Relaxed structures: amorphous SiO2/HfO2 with an oxide layer of 75% Y and 25% Yb

Each slab has the added oxide between SiO2 below and HfO2 above. Learned potentials melted, quenched and relaxed it. DFT then relaxed only its middle, for up to 12 steps.

A slab (Hf24O108Si24Y6Yb2), relaxed in r2SCAN:
164
Lattice="10.5 0 0 0 10.5 0 0 0 29" pbc="T T F"
O 4.816 9.271 5.142
O 5.303 1.534 5.268
O 2.946 6.941 5.365
O 7.318 10.379 5.353
O 1.127 8.597 5.456
O 5.71 4.229 5.569
Si 5.718 0.02 5.716
O 1.994 0.681 5.785
O 5.503 6.865 5.85
O 0.053 6.23 5.932
Si 4.252 7.87 5.858
O 3.381 3.003 6.116
O 7.854 5.862 6.068
Si 1.434 7.113 6.051
O 9.991 10.393 6.059
O 0.699 2.908 6.226
Si 5.011 2.874 6.15
O 8.59 2.023 6.343
Si 1.025 9.971 6.284
Si 8.499 0.38 6.365
Si 6.28 5.552 6.356
Si 2.096 2.129 6.541
Si 9.253 5.872 6.9
Si 9.8 2.844 7.073
O 5.594 0.103 7.339
O 3.852 8.416 7.325
O 9.397 4.352 7.439
O 5.571 2.79 7.695
O 1.685 7.072 7.67
O 1.512 9.627 7.814
O 8.112 10.235 7.808
O 6.005 5.307 7.957
O 2.183 1.842 8.146
O 9.069 6.907 8.164
Si 2.499 8.381 8.206
O 10.091 1.973 8.409
Si 6.66 10.375 8.521
Si 5.738 3.947 8.834
O 6.367 8.885 9.092
Si 1.008 2.23 9.242
O 7.022 3.599 9.75
O 1.16 3.746 9.736
O 2.935 8.277 9.722
O 6.53 0.843 9.825
O 4.45 4.164 9.804
Si 9.263 6.683 9.795
O 9.138 5.084 10.276
O 0.841 1.192 10.521
O 0.194 6.925 10.455
O 7.973 7.358 10.526
Si 6.584 8.15 10.495
O 5.279 7.221 10.726
Si 8.215 3.86 10.809
O 8.829 0.13 10.861
O 9.312 2.692 10.982
Si 3.696 7.6 10.957
Si 7.259 0.354 11.202
O 3.035 6.065 11.186
Si 3.936 4.659 11.253
Yb 0.774 5.048 11.297
Si 9.943 1.23 11.371
O 6.663 9.363 11.643
O 2.722 3.706 11.884
O 3.567 8.591 12.161
O 7.651 4.118 12.273
O 5.055 4.721 12.378
O 7.046 1.269 12.513
O 4.515 1.893 12.636
O 10.028 1.025 12.943
Hf 6.176 3.133 13.126
Si 3.187 2.717 13.151
Y 3.846 10.275 13.345
O 2.16 1.551 13.492
O 0.692 4.986 13.665
Y 7.745 10.161 14.262
O 3.634 3.608 14.38
O 2.044 9.784 14.527
Hf 0.614 0.87 14.702
Y 2.934 5.608 14.743
O 3.685 7.722 14.73
O 5.419 9.918 14.809
O 6.669 3.208 14.929
O 7.762 8.069 14.883
O 9.809 9.901 15.003
O 10.087 2.915 15.13
Si 0.11 4.476 15.123
Y 5.762 7.622 15.483
Si 2.468 8.528 15.482
O 1.322 7.395 15.558
Y 9.701 7.933 15.937
O 9.549 5.461 15.967
O 7.455 0.665 16.103
O 1.498 4.639 16.068
O 4.807 5.614 16.126
Y 8.109 2.649 16.402
O 1.164 1.021 16.593
Yb 5.485 0.268 16.912
O 3.016 9.204 16.861
O 6.03 8.649 17.303
O 7.299 4.611 17.429
Hf 5.306 4.47 17.63
O 6.051 2.408 17.684
O 0.14 9.127 17.677
O 10.341 3.805 17.922
O 3.36 3.761 17.988
Hf 1.649 4.984 18.039
Hf 1.842 10.403 18.013
Hf 8.939 5.371 18.165
O 3.689 0.89 18.344
O 2.749 6.603 18.335
O 8.39 7.335 18.272
O 0.218 6.356 18.655
O 6.455 0.091 18.892
O 8.614 1.875 18.928
Hf 6.903 8.657 19.047
O 5.256 5.836 19.126
O 1.354 1.509 19.332
Hf 10.329 8.226 19.345
Hf 6.731 1.895 19.518
Hf 3.229 2.434 19.475
Hf 10.269 2.717 19.562
Hf 3.9 7.035 19.772
O 1.573 9.176 19.843
O 1.635 4.019 19.892
O 8.796 4.327 19.907
O 5.099 8.598 19.943
O 8.681 9.287 19.914
O 5.114 3.111 19.976
O 3.387 0.547 21.472
O 6.883 0.543 21.473
O 10.388 0.542 21.478
O 3.389 5.797 21.48
O 6.885 5.793 21.482
O 10.384 5.792 21.482
O 3.382 3.27 21.674
O 6.883 3.269 21.674
O 10.388 3.266 21.673
O 3.383 8.521 21.677
O 6.886 8.516 21.672
O 10.385 8.517 21.669
Hf 1.635 4.381 21.967
Hf 5.134 4.383 21.967
Hf 8.637 4.383 21.965
Hf 1.634 9.633 21.959
Hf 5.136 9.631 21.96
Hf 8.634 9.632 21.959
Hf 3.384 1.794 23.059
Hf 6.883 1.795 23.057
Hf 10.385 1.796 23.06
Hf 3.384 7.047 23.064
Hf 6.886 7.045 23.064
Hf 10.385 7.049 23.061
O 1.642 0.5 23.432
O 5.136 0.5 23.431
O 8.628 0.504 23.429
O 5.135 5.75 23.442
O 1.641 5.753 23.436
O 8.637 5.752 23.438
O 1.633 2.941 23.492
O 5.131 2.941 23.488
O 8.636 2.943 23.485
O 1.63 8.194 23.486
O 5.136 8.19 23.485
O 8.636 8.194 23.485

A slab (Hf24O108Si24Y6Yb2), relaxed in r2SCAN:
164
Lattice="10.5 0 0 0 10.5 0 0 0 29" pbc="T T F"
O 3.835 1.949 5.156
O 5.42 7.312 5.154
O 4.566 9.791 5.238
O 7.179 9.641 5.316
O 4.214 4.76 5.402
O 2.009 0.063 5.589
O 0.617 8.298 5.646
O 9.753 10.49 5.647
O 2.869 7.014 5.693
Si 5.799 8.831 5.72
Si 3.579 0.453 5.798
O 0.619 5.64 5.782
Si 4.319 6.324 5.898
O 7.817 1.751 6.005
Si 3.627 3.347 6.001
Si 8.202 0.136 6.128
Si 0.658 9.84 6.144
O 2.006 3.444 6.179
Si 1.352 7.005 6.242
O 9.778 3.491 6.29
Si 0.667 4.243 6.612
Si 8.435 2.931 6.989
O 5.976 8.555 7.313
O 3.978 0.544 7.377
O 4.425 3.103 7.397
O 7.401 4.099 7.512
O 4.625 6.351 7.5
O 8.092 10.269 7.722
O 0.725 9.852 7.753
O 1.272 7.04 7.875
Si 4.677 1.736 8.235
O 0.771 4.534 8.21
Si 5.634 7.336 8.326
O 8.822 2.155 8.356
O 6.238 1.427 8.559
Si 7.788 0.97 8.771
O 6.863 6.361 8.776
Si 6.9 4.724 8.94
Si 0.963 5.925 9.024
Si 1.056 9.726 9.328
O 2.593 9.202 9.493
O 3.823 1.838 9.567
O 5.007 8.08 9.63
O 5.46 4.283 9.707
O 10.091 6.293 9.807
O 1.084 0.664 10.132
O 2.169 5.958 10.108
O 10.453 8.847 10.108
O 7.709 3.996 10.214
O 7.894 0.519 10.293
Si 3.838 8.841 10.45
Si 10.039 7.49 10.939
Si 4.202 1.413 11.042
Si 6.268 3.762 11.072
O 4.488 10.277 11.099
O 5.61 2.191 11.486
Si 1.307 1.315 11.568
Si 2.271 6.588 11.637
O 3.328 7.864 11.622
O 8.659 7.468 11.741
O 2.844 1.92 11.799
O 0.221 2.493 11.851
O 0.788 7.198 11.961
Y 7.055 0.197 12.226
O 6.402 4.582 12.404
O 2.708 5.497 12.694
O 1.207 0.307 12.863
Si 9.695 2.545 13.126
Yb 7.908 5.988 13.076
O 8.585 1.37 13.251
O 9.242 4.026 13.51
O 5.821 0.085 13.948
Y 2.907 3.862 14.004
O 6.385 6.941 14.101
Si 1.513 0.96 14.341
O 0.195 2.096 14.438
O 2.907 1.689 14.499
O 4.777 3.75 14.933
O 9.053 8.879 14.898
O 9.366 6.27 14.975
Y 5.723 8.9 15.404
Y 9.3 0.345 15.464
O 1.15 0.018 15.572
Y 5.217 1.663 15.593
Yb 9.864 4.349 15.649
O 1.595 4.136 15.709
Y 5.64 5.586 15.685
Si 8.954 7.582 15.826
O 4.094 7.413 15.946
O 7.651 4.088 16.128
O 7.251 0.334 16.214
O 7.38 7.422 16.339
O 4.113 10.319 16.263
Hf 2.509 0.357 17.233
O 3.655 2.243 17.315
Hf 2.688 7.143 17.294
O 9.641 7.687 17.325
O 3.735 5.285 17.377
O 1.227 1.992 17.648
Hf 2.262 3.793 17.644
O 9.564 0.306 17.689
O 6.172 2.135 17.722
O 1.267 5.716 17.743
O 1.731 8.967 17.716
O 9.701 3.857 17.794
O 6.078 9.051 17.841
O 6.229 5.594 17.854
Hf 7.579 3.869 18.084
Hf 7.487 0.342 18.193
Hf 7.48 7.412 18.351
Hf 10.407 9.079 18.944
O 3.594 0.25 19.035
O 8.311 2.088 19.002
O 8.44 5.717 18.969
O 3.686 7.385 18.978
Hf 10.296 2.009 19.079
O 8.369 9.079 19.091
Hf 4.729 2.109 19.16
Hf 4.758 5.462 19.215
Hf 10.384 5.505 19.196
Hf 4.764 9.126 19.321
O 3.548 3.78 19.376
O 0.691 0.278 19.726
O 6.06 0.343 19.747
O 0.839 3.763 19.695
O 6.088 3.823 19.706
O 0.587 7.338 19.737
O 6.06 7.31 19.795
O 10.115 2.048 21.371
O 4.861 2.064 21.369
O 4.864 5.553 21.37
O 10.119 5.551 21.372
O 4.862 9.051 21.362
O 10.112 9.057 21.365
O 2.139 2.058 21.569
O 7.389 2.057 21.564
O 2.142 5.555 21.565
O 7.394 5.551 21.559
O 2.139 9.056 21.558
O 7.386 9.053 21.569
Hf 1.026 7.306 21.849
Hf 1.024 0.305 21.851
Hf 6.277 0.305 21.851
Hf 1.026 3.806 21.857
Hf 6.273 3.806 21.854
Hf 6.275 7.3 21.851
Hf 3.61 9.055 22.946
Hf 3.61 2.057 22.955
Hf 8.86 2.053 22.953
Hf 3.611 5.556 22.955
Hf 8.859 5.551 22.952
Hf 8.862 9.052 22.95
O 4.902 0.307 23.318
O 10.153 0.3 23.325
O 4.904 3.808 23.329
O 10.153 3.801 23.327
O 4.904 7.306 23.322
O 10.154 7.308 23.319
O 2.463 0.304 23.377
O 7.713 0.306 23.378
O 2.462 3.809 23.386
O 7.712 3.806 23.381
O 2.463 7.309 23.376
O 7.713 7.298 23.378

A slab (Hf24O108Si24Y6Yb2), relaxed in r2SCAN:
164
Lattice="10.5 0 0 0 10.5 0 0 0 29" pbc="T T F"
O 3.696 0.195 5.224
O 1.957 2.213 5.261
O 0.95 10.071 5.31
O 6.264 9.827 5.424
O 7.103 7.134 5.597
O 8.821 9.131 5.607
Si 2.177 0.62 5.684
O 6.562 4.452 5.692
O 9.173 5.46 5.687
O 1.336 4.87 5.778
O 0.394 7.495 5.939
O 3.919 3.954 6.036
Si 5.102 0.3 6.08
Si 2.313 3.588 6.128
Si 7.601 5.665 6.134
Si 7.304 8.705 6.052
Si 10.387 9.056 6.095
O 5.554 1.892 6.2
Si 0.138 5.901 6.288
Si 5.445 3.518 6.494
O 2.238 0.575 7.292
O 10.259 9.547 7.637
O 4.855 10.169 7.564
O 2.057 3.175 7.675
O 6.982 8.707 7.665
O 7.612 5.646 7.756
O 0.058 5.784 7.903
O 5.776 3.847 8.084
Si 1.889 1.726 8.36
Si 5.565 8.991 8.43
O 4.657 7.613 8.469
O 2.436 6.383 8.707
O 0.335 1.472 8.756
Si 6.919 4.729 8.888
Si 10.296 10.442 8.966
O 8.694 0.098 9.181
Si 0.95 5.879 9.226
O 7.937 3.653 9.534
Si 3.533 7.109 9.613
O 2.849 1.658 9.703
O 6.07 9.708 9.796
O 6.179 5.515 10.066
O 0.375 7.129 10.137
O 1.105 4.613 10.158
O 0.631 9.774 10.176
Si 7.521 10.37 10.265
O 2.729 8.234 10.596
O 7.293 1.362 10.864
O 4.039 6.157 10.869
Si 1.069 8.388 10.884
Si 7.687 2.908 10.958
O 3.979 3.697 11.035
Si 3.417 2.138 11.13
Si 5.259 4.776 11.222
O 8.091 9.373 11.342
O 6.389 3.575 11.684
O 4.537 1.196 11.8
O 9 3.216 11.869
Y 2.04 4.741 12.053
O 2.214 2.323 12.281
O 0.531 8.356 12.434
O 8.112 5.634 12.51
O 5.352 5.424 12.764
Si 9.241 4.446 12.909
O 0.142 5.22 12.949
Y 8.678 8.214 12.868
Y 4.336 7.571 12.995
O 2.464 6.546 13.204
O 6.585 7.574 13.223
Si 4.71 0.598 13.321
O 4.3 9.581 13.327
Si 6.772 5.99 13.403
O 6.233 0.954 13.932
Si 2.326 2.256 13.987
O 3.741 1.502 14.277
O 2.537 3.847 14.29
Hf 0.874 7.186 14.29
O 8.545 9.912 14.3
O 8.913 3.862 14.378
O 9.427 7.027 14.636
O 1.113 1.564 14.745
Y 6.738 3.206 14.891
O 6.939 5.447 14.883
Si 7.217 0.067 15.005
O 4.291 6.719 15.139
O 1.08 8.748 15.531
Y 10.246 0.074 15.603
O 6.295 9.49 15.721
O 7.949 1.318 15.84
Hf 3.205 5.182 15.754
O 1.299 5.95 15.792
O 4.797 3.61 15.995
Yb 8.978 5.405 15.973
O 7.507 3.946 16.743
Y 5.019 8.024 16.827
O 9.46 9.369 17.423
O 10.099 3.929 17.509
O 2.752 3.965 17.505
O 3.244 6.454 17.5
Yb 1.44 7.796 17.533
O 10.167 1.372 17.572
O 6.744 6.603 17.606
O 2.874 1.446 17.711
Hf 4.558 2.624 17.675
O 9.746 6.645 17.701
Hf 8.363 2.565 17.788
O 3.373 9.121 17.833
O 6.384 1.736 17.865
Hf 1.212 2.719 18.094
Hf 8.147 8.033 18.242
O 6.332 9.081 18.293
O 4.899 4.048 18.994
O 1.136 9.342 19.069
Hf 2.858 10.485 19.126
O 8.193 4.101 19.229
Hf 3.051 5.348 19.171
Hf 10 5.255 19.185
Hf 6.503 5.366 19.177
Hf 9.986 10.445 19.159
Hf 6.591 0.215 19.258
O 1.222 4.053 19.532
O 1.322 6.543 19.518
O 4.691 0.974 19.631
O 8.331 1.377 19.565
O 1.201 1.337 19.665
O 4.771 6.473 19.72
O 8.236 6.604 19.734
O 8.355 9.359 19.716
O 3.002 0.139 21.311
O 6.507 0.139 21.312
O 10.005 0.139 21.313
O 3.01 5.39 21.312
O 6.511 5.389 21.308
O 10.007 5.388 21.311
O 3.01 2.666 21.512
O 6.512 2.668 21.509
O 10.01 2.667 21.51
O 3.01 7.918 21.506
O 6.508 7.917 21.503
O 10.01 7.917 21.506
Hf 1.259 1.555 21.797
Hf 4.762 1.557 21.796
Hf 8.26 1.554 21.798
Hf 1.26 6.806 21.793
Hf 4.759 6.805 21.791
Hf 8.259 6.805 21.791
Hf 3.011 4.141 22.898
Hf 6.512 4.144 22.896
Hf 10.01 4.141 22.898
Hf 3.008 9.392 22.896
Hf 6.508 9.389 22.895
Hf 10.008 9.391 22.896
O 1.256 0.186 23.27
O 4.756 0.188 23.268
O 8.257 0.188 23.273
O 1.259 2.995 23.326
O 4.763 2.997 23.323
O 8.26 2.998 23.323
O 1.26 5.436 23.266
O 4.762 5.437 23.265
O 8.259 5.44 23.269
O 1.258 8.246 23.318
O 4.759 8.245 23.319
O 8.256 8.246 23.315

A slab (Hf24O108Si24Y6Yb2), relaxed in r2SCAN:
164
Lattice="10.5 0 0 0 10.5 0 0 0 29" pbc="T T F"
O 8.274 3.358 5.048
O 6.327 1.685 5.129
O 5.627 4.313 5.363
O 10.084 5.055 5.457
O 4.597 10.316 5.489
O 1.891 0.118 5.588
Si 6.782 3.162 5.62
O 0.167 2.249 5.762
Si 9.652 3.538 5.904
O 1.067 7.062 5.91
O 9.02 7.674 5.929
O 9.786 10.264 5.889
O 7.184 9.766 5.992
Si 5.993 0.391 6.057
O 3.271 8.268 6.129
O 3.303 5.57 6.204
Si 3.222 9.884 6.209
Si 0.534 0.724 6.292
Si 10.114 6.482 6.267
Si 8.67 9.215 6.42
Si 4.653 4.762 6.629
Si 2.508 6.942 6.621
O 6.888 3.154 7.248
O 4.352 3.371 7.465
O 9.363 3.619 7.487
O 5.704 0.952 7.581
O 5.41 5.811 7.595
O 3.261 10.345 7.761
O 0.81 0.624 7.921
O 9.987 6.098 7.859
O 8.748 9.251 8.041
Si 5.638 2.513 8.054
O 2.224 7.022 8.214
Si 9.175 4.836 8.526
O 6.569 7.898 8.539
Si 2.168 0.381 8.811
O 7.698 5.417 8.79
Si 6.348 6.304 8.795
Si 7.804 8.897 9.275
O 2.631 1.85 9.373
O 5.824 2.722 9.608
O 2.207 4.752 9.646
Si 2.072 6.439 9.716
O 1.448 9.76 9.841
O 9.764 4.343 9.936
O 6.948 10.105 9.932
Si 2.441 3.229 10.271
O 5.747 5.922 10.265
O 0.743 7.199 10.31
O 9.092 8.596 10.301
Si 0.269 8.757 10.597
O 3.215 6.983 10.752
Si 5.302 2.638 11.122
O 1.125 2.901 11.16
O 3.778 3.187 11.195
Si 10.121 3.476 11.234
Si 6.406 10.22 11.48
O 5.544 1.139 11.646
O 9.086 2.343 11.664
Si 5.936 5.495 11.812
O 6.162 3.793 11.952
O 5.723 8.857 11.951
O 0.28 9.348 12.112
Si 3.188 6.542 12.315
O 1.899 5.543 12.408
O 7.682 10.291 12.48
O 10.025 4.473 12.554
O 4.552 5.741 12.616
O 7.178 6.054 12.636
Yb 9.588 0.551 12.839
Si 0.524 5.583 13.276
O 10.213 6.934 13.41
Y 8.015 3.767 13.481
O 2.966 7.636 13.499
Y 7.129 8.246 13.537
O 8.724 1.905 14.377
Y 0.63 8.61 14.442
O 0.534 0.336 14.61
O 8.846 9.44 14.741
O 0.899 5.061 14.761
O 5.368 8.231 14.751
Si 3.795 7.999 14.956
O 8.248 4.983 15.133
O 2.849 9.277 15.384
Hf 9.084 0.636 15.838
O 3.492 6.789 16.012
Y 2.103 0.684 16.201
Hf 9.772 5.487 16.174
O 0.138 7.348 16.297
O 3.236 2.628 16.445
Y 2.386 4.795 16.421
O 0.111 1.186 17.032
O 7.647 1.228 17.021
O 0.293 4.014 16.951
O 9.053 6.074 17.987
O 1.927 6.285 18.132
O 5.579 3.642 18.205
O 5.47 6.247 18.191
O 5.54 8.912 18.219
O 9.128 8.901 18.231
O 1.8 8.961 18.185
Yb 3.788 7.545 18.27
Hf 3.843 2.579 18.435
Y 7.236 7.488 18.389
Hf 0.265 7.573 18.372
Hf 0.383 2.579 18.497
O 2.153 3.773 18.483
O 2.381 1.135 18.578
Hf 7.084 2.287 18.603
O 8.935 3.231 18.57
O 5.192 1.181 18.86
O 0.078 0.849 19.718
O 7.465 0.759 19.826
Hf 8.969 4.884 19.837
Hf 5.513 5.03 19.802
Hf 5.652 10.014 19.815
Hf 1.847 10.115 19.801
Hf 1.98 5.169 19.92
O 0.159 6.171 19.946
Hf 9.048 10.049 19.878
O 7.325 6.035 20.01
O 3.728 6.178 20.043
O 3.723 9.209 20.198
O 3.866 3.548 20.291
O 0.314 3.642 20.307
O 7.174 3.561 20.328
O 0.28 8.813 20.297
O 7.295 8.788 20.302
O 2.018 10.004 21.948
O 5.52 10.008 21.95
O 9.01 10.008 21.949
O 2.019 4.755 21.953
O 5.52 4.759 21.954
O 9.011 4.76 21.955
O 2.022 2.229 22.143
O 5.524 2.231 22.149
O 9.021 2.232 22.147
O 2.021 7.478 22.145
O 5.521 7.481 22.15
O 9.02 7.481 22.147
Hf 0.272 3.344 22.435
Hf 3.772 3.344 22.435
Hf 7.271 3.349 22.438
Hf 0.272 8.592 22.431
Hf 3.773 8.593 22.432
Hf 7.271 8.598 22.435
Hf 2.022 0.757 23.531
Hf 5.522 0.758 23.535
Hf 9.02 0.759 23.533
Hf 2.021 6.008 23.535
Hf 5.522 6.009 23.539
Hf 9.02 6.01 23.538
O 0.27 4.714 23.906
O 3.771 4.713 23.908
O 7.269 4.715 23.916
O 0.269 9.963 23.901
O 3.771 9.963 23.903
O 7.269 9.964 23.911
O 0.273 1.904 23.96
O 3.771 1.904 23.961
O 7.272 1.906 23.961
O 0.272 7.156 23.961
O 3.771 7.156 23.962
O 7.273 7.157 23.963

A slab (Hf24O108Si24Y6Yb2), relaxed in r2SCAN:
164
Lattice="10.5 0 0 0 10.5 0 0 0 30" pbc="T T F"
O 10.432 10.447 5.489
O 2.629 0.649 5.59
O 0.204 5.222 5.587
O 7.85 9.579 5.612
O 2.8 4.302 5.706
O 0.784 2.546 5.767
O 5.471 4.987 5.818
O 8.093 5.905 5.778
O 9.876 7.841 5.94
O 6.049 7.687 5.971
O 5.212 10.276 5.986
Si 1.084 0.961 6.07
Si 1.238 4.073 6.168
Si 9.383 9.387 6.182
O 4.524 2.376 6.302
Si 6.55 6.152 6.285
Si 9.622 6.257 6.287
Si 4.257 4.004 6.402
Si 6.425 9.243 6.37
Si 4.026 0.804 6.458
O 1.032 0.646 7.658
O 1.184 4.244 7.78
O 9.28 9.691 7.787
O 6.723 6.075 7.879
O 9.85 6.064 7.906
O 3.598 0.367 7.991
O 4.113 4.438 7.959
O 6.734 9.429 7.972
Si 8.024 10.09 8.735
Si 2.177 0.593 8.78
O 7.815 1.216 8.826
Si 0.467 5.274 8.8
O 5.628 2.714 9.105
Si 4.747 4.022 9.36
O 1.742 6.118 9.352
Si 6.61 6.329 9.447
O 2.189 2.055 9.518
Si 7.06 2.281 9.811
O 8.009 3.591 9.833
O 5.785 7.638 9.872
O 1.872 10.117 10.024
O 10.267 4.679 10.095
O 5.701 5.114 10.112
O 8.061 6.169 10.087
O 8.12 9.4 10.187
O 3.654 3.918 10.539
Si 8.74 4.788 10.618
Si 1.938 6.829 10.773
O 0.862 8.002 10.816
Si 2.746 2.6 10.933
O 3.468 7.194 11.035
O 6.823 1.902 11.343
Si 4.999 7.73 11.299
Si 1.099 9.516 11.34
O 10.106 10.086 11.633
O 3.689 1.627 11.724
Si 8.722 9.179 11.682
O 1.578 3.242 11.892
O 5.067 9.18 11.943
O 1.329 5.932 12.046
O 8.966 7.635 12.101
O 8.765 4.838 12.228
O 5.743 6.782 12.408
Y 5.403 4.644 12.715
O 1.961 9.496 12.686
Si 1.872 4.536 12.816
O 7.773 9.73 12.866
Yb 3.795 0.009 13.001
O 3.39 4.74 13.179
Hf 9.909 6.344 13.22
Y 7.356 1.364 13.335
O 0.789 4.694 14.01
Y 6.086 8.535 14.066
O 5.63 0.476 14.208
O 6.372 3.243 14.295
O 10.48 7.939 14.364
O 2.866 1.217 14.618
O 4.027 8.828 14.557
O 9.072 5.553 14.859
O 5.4 5.902 14.884
O 8.634 0.711 15.109
Y 2.101 8.395 15.125
Yb 4.695 1.917 15.538
O 3.905 3.797 15.649
Hf 9.445 9.316 15.598
Y 7.225 4.929 15.676
O 7.706 8.351 15.682
O 0.934 10.264 15.674
Si 1.739 1.176 15.782
O 0.73 2.431 15.81
Hf 10.423 4.21 15.78
Si 4.15 5.356 15.783
O 2.783 6.287 15.758
O 8.683 3.383 16.371
Hf 8.015 1.552 16.838
O 2.721 1.284 17.123
O 10.292 8.222 17.115
O 6.057 1.599 17.215
O 0.681 5.146 17.31
O 4.499 5.532 17.415
O 8.631 10.264 17.496
O 7.636 5.903 17.564
Hf 2.531 6.236 17.835
O 2.548 8.268 17.805
Y 7.687 8.137 18.061
O 5.615 8.389 18.182
O 0.503 0.319 18.614
O 2.576 4.486 18.815
Hf 0.672 8.641 18.809
O 8.108 1.912 18.871
O 6.413 4.007 19.024
Si 7.652 5.106 18.988
O 4.405 0.194 19.12
Hf 2.544 1.156 19.085
O 9.112 4.46 19.195
Hf 5.908 1.529 19.299
Hf 0.552 4.541 19.329
Hf 4.184 8.597 19.372
Hf 9.236 0.384 19.512
Hf 4.493 4.677 19.475
O 1.071 6.582 19.524
O 4.167 2.637 19.598
O 3.775 6.6 19.576
O 9.343 8.896 19.585
O 1.303 2.663 19.905
O 2.187 9.773 19.905
O 7.098 10.385 19.909
O 7.362 6.373 20.003
O 5.316 8.453 21.172
O 0.036 0.842 21.388
O 0.365 4.703 21.422
O 5.387 4.959 21.375
O 2.771 8.188 21.531
O 5.583 1.222 21.588
O 2.849 4.726 21.59
O 0.371 8.144 21.591
O 2.788 1.069 21.676
Hf 1.948 2.933 21.818
Hf 1.742 6.388 21.837
Hf 6.775 9.882 21.824
O 8.043 4.426 21.88
Hf 1.66 9.884 21.901
Hf 6.984 6.253 22.007
O 8.019 8.278 22.051
O 8.094 0.794 22.476
Hf 4.258 8.161 22.945
Hf 6.896 2.731 22.966
Hf 9.622 4.612 23.064
Hf 4.378 4.861 23.099
Hf 9.68 7.953 23.102
Hf 4.31 0.974 23.198
Hf 9.855 1.274 23.197
O 0.619 2.937 23.344
O 3.534 2.938 23.268
O 0.428 6.364 23.406
O 3.115 6.478 23.435
O 5.607 6.69 23.381
O 5.553 9.697 23.394
O 8.488 6.304 23.525
O 3.004 9.821 23.507
O 0.027 9.849 23.55
O 8.706 2.884 23.906
O 6.066 4.217 23.886
O 5.836 1.664 24.206

A slab (Hf24O108Si24Y6Yb2), relaxed in r2SCAN:
164
Lattice="10.5 0 0 0 10.5 0 0 0 29" pbc="T T F"
O 8.019 7.15 5.178
O 6.321 9.27 5.283
O 5.318 6.712 5.43
O 8.17 0.663 5.633
O 4.869 4.063 5.571
O 5.598 1.404 5.805
O 0.346 6.641 5.825
Si 6.573 7.713 5.756
O 3.066 2.214 5.983
Si 6.651 0.181 6.07
O 2.818 5.676 6.076
O 0.367 1.914 6.221
Si 4.449 5.534 6.17
Si 9.285 6.987 6.216
Si 4.62 2.615 6.303
O 8.524 3.012 6.402
Si 9.27 1.555 6.498
O 1.88 10.378 6.548
Si 1.857 1.486 6.78
Si 1.638 6.504 6.827
O 9.398 8.479 6.869
O 8.886 5.684 7.099
O 2.342 7.92 7.147
O 6.735 7.722 7.376
Si 8.494 4.187 7.515
O 6.513 10.289 7.668
O 9.37 0.597 7.822
O 4.791 5.529 7.766
Si 1.972 9.331 7.782
O 4.869 2.918 7.904
Si 9.541 9.507 8.125
O 7.057 4.287 8.215
O 1.124 5.967 8.293
O 2.27 1.735 8.368
O 9.59 3.572 8.543
Si 6.81 8.898 8.486
Si 5.484 4.293 8.56
O 0.569 9.319 8.618
O 3.149 9.835 8.774
O 8.348 9.011 9.085
Si 2.766 0.779 9.548
Si 1.639 5.429 9.777
O 5.91 8.897 9.815
O 2.643 4.113 9.979
O 5.216 4.158 10.164
O 3.905 1.668 10.293
O 2.312 6.737 10.436
Y 9.621 3.095 10.528
O 1.472 0.746 10.58
Si 3.879 3.292 10.733
O 0.358 5.023 10.681
O 8.498 4.845 11.057
O 8.424 1.54 11.428
Si 6.138 8.893 11.444
O 1.947 8.996 11.717
Si 1.793 7.385 11.844
O 7.685 9.405 11.794
Si 9.698 5.713 11.881
O 5.842 7.366 11.882
O 0.156 7.15 11.983
Si 1.208 10.392 11.956
O 10.107 10.138 12.202
Si 8.531 0.237 12.297
O 4.076 3.173 12.307
Y 6.638 5.276 12.346
O 5.114 9.806 12.335
O 8.52 6.431 12.866
O 2.702 6.877 13.035
O 10.29 4.68 13.071
O 1.91 0.713 13.159
Y 4.336 1.203 13.353
O 7.231 3.539 13.577
Yb 4.518 7.771 13.639
Y 9.198 8.306 13.742
O 8.277 0.206 13.911
O 5.511 5.807 14.131
O 7 8.064 14.418
Si 10.119 5.196 14.593
O 3.503 9.653 14.789
O 0.045 6.721 14.973
O 0.437 9.438 14.96
Si 7.617 3.562 15.104
Hf 1.976 0.246 15.212
O 5.859 1.388 15.209
O 3.19 1.899 15.18
O 0.657 4.233 15.444
O 8.738 4.778 15.403
O 3.788 7.022 15.514
Hf 7.517 0.486 15.83
O 8.508 2.35 15.791
Si 7.178 8.165 16.024
O 6.343 3.839 16.128
Yb 2.164 5.704 16.101
Hf 5.307 5.67 16.063
O 8.638 8.979 16.124
O 3.804 4.34 16.404
Hf 4.645 2.444 16.519
O 6.135 9.333 16.489
O 7.087 6.714 16.785
Hf 0.134 8.549 16.8
Y 3.87 8.813 16.921
Hf 10.041 3.62 17.077
O 1.689 10.047 17.165
O 4.118 0.625 17.349
O 1.764 7.401 17.443
O 0.384 1.955 17.586
O 4.617 6.707 17.741
O 9.791 6.918 17.692
O 7.784 0.821 17.818
O 1.016 4.75 17.948
O 8.529 4.228 18.281
O 5.286 2.535 18.51
O 10.099 9.509 18.536
Hf 8.107 6.428 18.761
Hf 0.838 0.586 18.905
O 7.627 8.321 18.979
Hf 0.913 6.329 19.052
O 4.437 9.089 19.066
Hf 4.516 0.634 19.261
Y 7.291 2.752 19.323
Hf 8.204 10.1 19.393
Hf 4.606 7.175 19.577
O 2.629 0.91 19.844
O 6.322 6.152 19.896
O 2.758 6.468 19.929
O 6.455 0.723 19.994
O 9.639 1.043 19.95
O 9.678 6.227 20.015
O 1.005 4.744 21.596
O 4.5 4.746 21.599
O 8.01 4.748 21.599
O 1 9.995 21.591
O 4.51 9.997 21.592
O 8.005 9.998 21.591
O 1.009 2.024 21.779
O 4.503 2.025 21.785
O 8.006 2.024 21.785
O 1.006 7.27 21.789
O 4.505 7.272 21.787
O 8.004 7.273 21.787
Hf 2.755 0.906 22.07
Hf 6.255 0.907 22.073
Hf 9.757 0.905 22.072
Hf 2.755 6.153 22.081
Hf 6.254 6.156 22.078
Hf 9.755 6.154 22.081
Hf 1.008 3.488 23.177
Hf 4.504 3.489 23.18
Hf 8.008 3.489 23.178
Hf 1.005 8.739 23.176
Hf 4.506 8.741 23.175
Hf 8.005 8.744 23.176
O 6.255 4.783 23.549
O 2.753 10.03 23.538
O 6.257 10.036 23.547
O 9.754 10.034 23.547
O 2.755 2.336 23.605
O 6.255 2.342 23.601
O 9.759 2.339 23.598
O 2.751 4.78 23.555
O 9.76 4.782 23.556
O 2.757 7.59 23.607
O 6.254 7.593 23.605
O 9.753 7.592 23.604
